Relaxed structures: P63/mmc WSe2(0001) on Fm-3m GeTe(111)

7 cells of WSe2(0001) on 4 of GeTe(111), with [41-50] along [01-1]; the film is strained by −3.7% and −3.7% in the plane and +2.4% along its normal. The learned potential PET-MAD placed the film on the substrate, for up to three pairs of terminations. DFT then relaxed up to 6 Å on each side of the interface, with the rest of the substrate held and the rest of the film rigid, and the same atoms of each slab alone.

The interface (28 Ge, 56 Se, 28 Te and 28 W atoms), relaxed in r2SCAN+rVV10:
140
Lattice="4.2036 7.2808 0 -8.4071 0 0 0 0 64" pbc="T T F"
Ge -2.088 6.057 6.995
Ge 2.116 6.057 6.995
Te -6.301 1.146 8.385
Te -2.098 1.146 8.385
Te -4.189 4.823 8.366
Te 0.015 4.823 8.366
Ge -4.196 0.042 9.92
Ge 0.008 0.042 9.92
Ge -2.097 3.708 10.438
Ge 2.106 3.708 10.438
Te -4.2 2.41 11.902
Te 0.004 2.41 11.902
Te -2.101 6.015 11.988
Te 2.103 6.015 11.988
Ge -6.305 1.214 13.67
Ge -2.102 1.214 13.67
Ge -4.204 4.854 13.67
Ge 0 4.854 13.67
Te -4.204 0 15.386
Te 0 0 15.386
Te -2.102 3.64 15.386
Te 2.102 3.64 15.386
Ge -4.204 2.427 17.102
Ge 0 2.427 17.102
Ge -2.102 6.067 17.102
Ge 2.102 6.067 17.102
Te -6.305 1.214 18.818
Te -2.102 1.214 18.818
Te -4.204 4.854 18.818
Te 0 4.854 18.818
Ge -4.204 0 20.534
Ge 0 0 20.534
Ge -2.102 3.64 20.534
Ge 2.102 3.64 20.534
Te -4.204 2.427 22.25
Te 0 2.427 22.25
Te -2.102 6.067 22.25
Te 2.102 6.067 22.25
Ge -6.305 1.214 23.966
Ge -2.102 1.214 23.966
Ge -4.204 4.854 23.966
Ge 0 4.854 23.966
Te -4.213 0.025 25.68
Te -0.007 0.019 25.684
Te -2.104 3.666 25.666
Te 2.09 3.662 25.66
Ge -2.08 5.998 27.176
Ge 2.126 6.024 27.164
Ge -4.206 2.368 27.644
Ge 0.007 2.367 27.66
Te -4.204 4.928 29.145
Te -6.315 1.234 29.228
Te -2.126 1.167 29.157
Te -0.057 4.889 29.205
Ge -6.29 3.647 30.461
Ge -2.152 3.552 30.45
Se -4.828 0.515 33.299
Se -1.825 1.556 33.311
Se 1.164 2.586 33.32
Se -4.222 3.635 33.302
Se -1.22 4.685 33.319
Se 1.776 5.722 33.302
Se -3.628 6.759 33.3
W -3.03 0.172 35.021
W -0.029 1.203 35.03
W -5.428 2.249 35.014
W -2.422 3.293 35.02
W 0.583 4.332 35.021
W -4.826 5.372 35.012
W -1.828 6.418 35.022
Se -4.83 0.52 36.732
Se -1.831 1.558 36.737
Se 1.178 2.594 36.732
Se -4.229 3.637 36.726
Se -1.222 4.679 36.733
Se 1.78 5.717 36.73
Se -3.63 6.75 36.736
Se -3.029 0.165 40.014
Se -0.027 1.205 40.014
Se -5.431 2.245 40.014
Se -2.429 3.285 40.014
Se 0.574 4.326 40.014
Se -4.831 5.366 40.014
Se -1.828 6.406 40.014
W -4.83 0.513 41.727
W -1.828 1.553 41.727
W 1.175 2.593 41.727
W -4.23 3.633 41.727
W -1.227 4.673 41.727
W 1.775 5.713 41.727
W -3.629 6.753 41.727
Se -3.029 0.166 43.439
Se -0.027 1.206 43.439
Se -5.431 2.246 43.439
Se -2.429 3.286 43.439
Se 0.574 4.326 43.439
Se -4.831 5.367 43.439
Se -1.828 6.407 43.439
Se -4.823 0.508 46.722
Se -1.821 1.548 46.722
Se 1.182 2.589 46.722
Se -4.223 3.629 46.722
Se -1.22 4.669 46.722
Se 1.782 5.709 46.722
Se -3.622 6.749 46.722
W -3.023 0.161 48.433
W -0.02 1.201 48.433
W -5.425 2.241 48.433
W -2.422 3.281 48.433
W 0.58 4.322 48.433
W -4.824 5.362 48.433
W -1.822 6.402 48.433
Se -4.823 0.509 50.144
Se -1.82 1.549 50.144
Se 1.182 2.589 50.144
Se -4.222 3.63 50.144
Se -1.22 4.67 50.144
Se 1.783 5.71 50.144
Se -3.622 6.75 50.144
Se -3.019 0.175 53.493
Se -0.017 1.215 53.493
Se -5.421 2.256 53.493
Se -2.419 3.296 53.493
Se 0.584 4.336 53.493
Se -4.821 5.376 53.493
Se -1.818 6.416 53.493
W -4.821 0.524 55.203
W -1.819 1.564 55.203
W 1.184 2.604 55.203
W -4.221 3.644 55.203
W -1.218 4.684 55.203
W 1.784 5.724 55.203
W -3.62 6.764 55.203
Se -3.018 0.179 56.918
Se -0.015 1.219 56.918
Se -5.42 2.259 56.918
Se -2.417 3.299 56.918
Se 0.585 4.339 56.918
Se -4.819 5.379 56.918
Se -1.817 6.42 56.918

The strained slab of P63/mmc WSe2(0001) alone (56 Se and 28 W atoms), relaxed in r2SCAN+rVV10:
84
Lattice="4.2036 7.2808 0 -8.4071 0 0 0 0 38.4" pbc="T T F"
Se -4.835 0.497 7.383
Se -1.832 1.538 7.383
Se 1.17 2.578 7.383
Se -4.234 3.618 7.383
Se -1.232 4.658 7.383
Se 1.771 5.698 7.383
Se -3.634 6.738 7.383
W -3.032 0.152 9.093
W -0.029 1.192 9.093
W -5.434 2.232 9.093
W -2.431 3.272 9.093
W 0.571 4.312 9.093
W -4.833 5.352 9.093
W -1.831 6.393 9.093
Se -4.834 0.498 10.805
Se -1.832 1.538 10.805
Se 1.171 2.578 10.805
Se -4.234 3.618 10.805
Se -1.231 4.658 10.805
Se 1.771 5.698 10.805
Se -3.633 6.738 10.805
Se -3.038 0.15 14.133
Se -0.035 1.191 14.133
Se -5.44 2.231 14.133
Se -2.437 3.271 14.133
Se 0.565 4.311 14.133
Se -4.839 5.351 14.133
Se -1.837 6.391 14.133
W -4.839 0.498 15.846
W -1.837 1.538 15.846
W 1.166 2.578 15.846
W -4.239 3.618 15.846
W -1.236 4.659 15.846
W 1.766 5.699 15.846
W -3.638 6.739 15.846
Se -3.038 0.151 17.558
Se -0.035 1.192 17.558
Se -5.44 2.232 17.558
Se -2.437 3.272 17.558
Se 0.565 4.312 17.558
Se -4.839 5.352 17.558
Se -1.837 6.392 17.558
Se -4.832 0.494 20.84
Se -1.829 1.534 20.84
Se 1.173 2.574 20.84
Se -4.231 3.614 20.84
Se -1.229 4.654 20.84
Se 1.774 5.694 20.84
Se -3.631 6.734 20.84
W -3.031 0.147 22.552
W -0.029 1.187 22.552
W -5.434 2.227 22.552
W -2.431 3.267 22.552
W 0.572 4.307 22.552
W -4.833 5.347 22.552
W -1.83 6.387 22.552
Se -4.832 0.495 24.263
Se -1.829 1.535 24.263
Se 1.173 2.575 24.263
Se -4.231 3.615 24.263
Se -1.229 4.655 24.263
Se 1.774 5.695 24.263
Se -3.631 6.735 24.263
Se -3.028 0.161 27.611
Se -0.025 1.201 27.611
Se -5.43 2.241 27.611
Se -2.427 3.281 27.611
Se 0.575 4.321 27.611
Se -4.829 5.361 27.611
Se -1.827 6.401 27.611
W -4.83 0.509 29.321
W -1.827 1.549 29.321
W 1.175 2.589 29.321
W -4.229 3.629 29.321
W -1.227 4.67 29.321
W 1.776 5.71 29.321
W -3.629 6.75 29.321
Se -3.026 0.164 31.037
Se -0.024 1.204 31.037
Se -5.428 2.244 31.037
Se -2.426 3.285 31.037
Se 0.577 4.325 31.037
Se -4.828 5.365 31.037
Se -1.825 6.405 31.037
